Relaxed structures from a DFT study of the etch step (*Si)2(*SiF)Si• + IF5(g) → (*Si)2(*SiF)SiF + IF4(g) (the dangling bond taking F from IF5) on Si(100)-(2×1), with one F on each dimer atom

They can include metastable forms and reference structures, such as a clean host or a free molecule. Learned potentials proposed many of the starting structures, and made any amorphous part.

A slab (12 F, 16 H, 1 I and 56 Si atoms, net moment 1 μB), relaxed in r2SCAN+rVV10 with the first 32 atoms held:
85
Lattice="10.8715 0 0 0 10.8715 0 0 0 27.5" pbc="T T F"
H 0.806 0.806 6.004
H 6.24 0.804 6
H 1.912 1.912 6.004
H 7.35 1.914 6
H 3.523 3.523 6.004
H 8.957 3.522 6
H 4.63 4.63 6.004
H 10.068 4.632 6
H 0.804 6.24 6
H 6.241 6.241 6.004
H 1.914 7.35 6
H 7.348 7.348 6.004
H 3.522 8.957 6
H 8.959 8.959 6.004
H 4.632 10.068 6
H 10.066 10.066 6.004
Si 0 0 6.927
Si 5.436 0 6.927
Si 2.718 2.718 6.927
Si 8.154 2.718 6.927
Si 0 5.436 6.927
Si 5.436 5.436 6.927
Si 2.718 8.154 6.927
Si 8.154 8.154 6.927
Si 4.077 1.359 8.286
Si 9.513 1.359 8.286
Si 1.359 4.077 8.286
Si 6.795 4.077 8.286
Si 4.077 6.795 8.286
Si 9.513 6.795 8.286
Si 1.359 9.513 8.286
Si 6.795 9.513 8.286
Si 8.134 0.022 9.644
Si 5.451 2.705 9.645
Si 10.852 2.736 9.643
Si 8.177 5.414 9.639
Si 2.698 5.456 9.645
Si 0.022 8.134 9.643
Si 5.416 8.173 9.642
Si 2.738 10.847 9.64
Si 1.356 1.35 10.925
Si 4.076 4.083 10.941
Si 6.8 6.793 10.921
Si 9.519 9.516 10.929
Si 6.794 1.367 11.067
Si 9.513 4.076 11.07
Si 1.359 6.796 11.073
Si 4.071 9.506 11.07
Si 8.159 8.151 12.243
Si 2.708 2.714 12.252
Si 5.439 5.45 12.262
Si 0.003 10.869 12.266
Si 5.427 0.007 12.446
Si 8.151 2.727 12.466
Si 10.869 5.437 12.464
Si 2.712 8.152 12.474
Si 9.567 1.308 13.728
Si 4.013 1.415 13.719
Si 1.407 4.013 13.725
Si 6.736 4.145 13.735
Si 4.127 6.736 13.74
Si 9.452 6.854 13.728
Si 6.85 9.465 13.692
Si 1.298 9.564 13.748
Si 2.22 0.5 14.934
Si 0.502 2.211 14.94
Si 4.924 3.222 14.923
Si 3.229 4.905 14.883
Si 7.643 5.955 14.938
Si 5.94 7.677 14.908
Si 10.348 8.664 14.934
Si 8.64 10.374 14.915
F 2.694 8.052 16.212
F 2.65 0.125 16.44
F 0.118 2.6 16.447
F 5.322 2.809 16.42
F 5.592 8.165 16.416
F 8.227 10.752 16.418
F 8.023 5.584 16.45
F 10.674 8.287 16.457
F 4.049 6.217 17.621
F 1.698 6.693 17.984
I 3.132 7.826 18.076
F 1.794 9.068 18.535
F 3.168 7.258 19.869

A slab (12 F, 16 H, 1 I and 56 Si atoms, net moment 1 μB), relaxed in r2SCAN+rVV10 with the first 32 atoms held:
85
Lattice="10.8715 0 0 0 10.8715 0 0 0 27.5" pbc="T T F"
H 0.806 0.806 6.004
H 6.24 0.804 6
H 1.912 1.912 6.004
H 7.35 1.914 6
H 3.523 3.523 6.004
H 8.957 3.522 6
H 4.63 4.63 6.004
H 10.068 4.632 6
H 0.804 6.24 6
H 6.241 6.241 6.004
H 1.914 7.35 6
H 7.348 7.348 6.004
H 3.522 8.957 6
H 8.959 8.959 6.004
H 4.632 10.068 6
H 10.066 10.066 6.004
Si 0 0 6.927
Si 5.436 0 6.927
Si 2.718 2.718 6.927
Si 8.154 2.718 6.927
Si 0 5.436 6.927
Si 5.436 5.436 6.927
Si 2.718 8.154 6.927
Si 8.154 8.154 6.927
Si 4.077 1.359 8.286
Si 9.513 1.359 8.286
Si 1.359 4.077 8.286
Si 6.795 4.077 8.286
Si 4.077 6.795 8.286
Si 9.513 6.795 8.286
Si 1.359 9.513 8.286
Si 6.795 9.513 8.286
Si 8.13 0.022 9.643
Si 5.449 2.704 9.646
Si 10.853 2.738 9.641
Si 8.177 5.416 9.64
Si 2.7 5.452 9.646
Si 0.021 8.134 9.643
Si 5.418 8.173 9.643
Si 2.739 10.847 9.64
Si 1.361 1.356 10.922
Si 4.075 4.079 10.947
Si 6.801 6.794 10.926
Si 9.512 9.514 10.925
Si 6.787 1.363 11.068
Si 9.516 4.081 11.068
Si 1.363 6.796 11.07
Si 4.073 9.507 11.069
Si 10.868 0.006 12.245
Si 2.71 2.709 12.266
Si 5.435 5.451 12.264
Si 8.157 8.155 12.253
Si 5.423 0.003 12.457
Si 8.146 2.729 12.452
Si 0.006 5.44 12.464
Si 2.719 8.148 12.471
Si 9.562 1.316 13.709
Si 4.01 1.405 13.744
Si 1.414 4.021 13.732
Si 6.739 4.141 13.726
Si 4.135 6.741 13.749
Si 9.457 6.85 13.732
Si 6.84 9.457 13.709
Si 1.297 9.575 13.715
Si 2.187 0.502 14.935
Si 0.486 2.222 14.928
Si 4.935 3.219 14.925
Si 3.244 4.905 14.885
Si 7.65 5.943 14.933
Si 5.948 7.66 14.938
Si 10.343 8.692 14.894
Si 8.634 10.39 14.902
F 2.698 8.074 16.141
F 0.091 2.591 16.438
F 5.346 2.82 16.422
F 8.042 5.562 16.44
F 10.702 8.387 16.448
F 8.268 10.763 16.418
F 2.509 0.101 16.461
F 5.635 8.077 16.452
F 1.315 6.214 17.425
F 3.664 6.619 17.866
I 2.244 7.773 17.991
F 3.609 8.966 18.501
F 2.184 7.122 19.756

A molecule (4 F and 1 I atoms, net moment 1 μB), relaxed in r2SCAN+rVV10:
5
pbc="F F F"
I 0.608 -0.101 -0.258
F -0.367 -0.679 -1.794
F 1.206 0.54 1.438
F -0.719 1.247 -0.121
F -0.729 -1.007 0.735
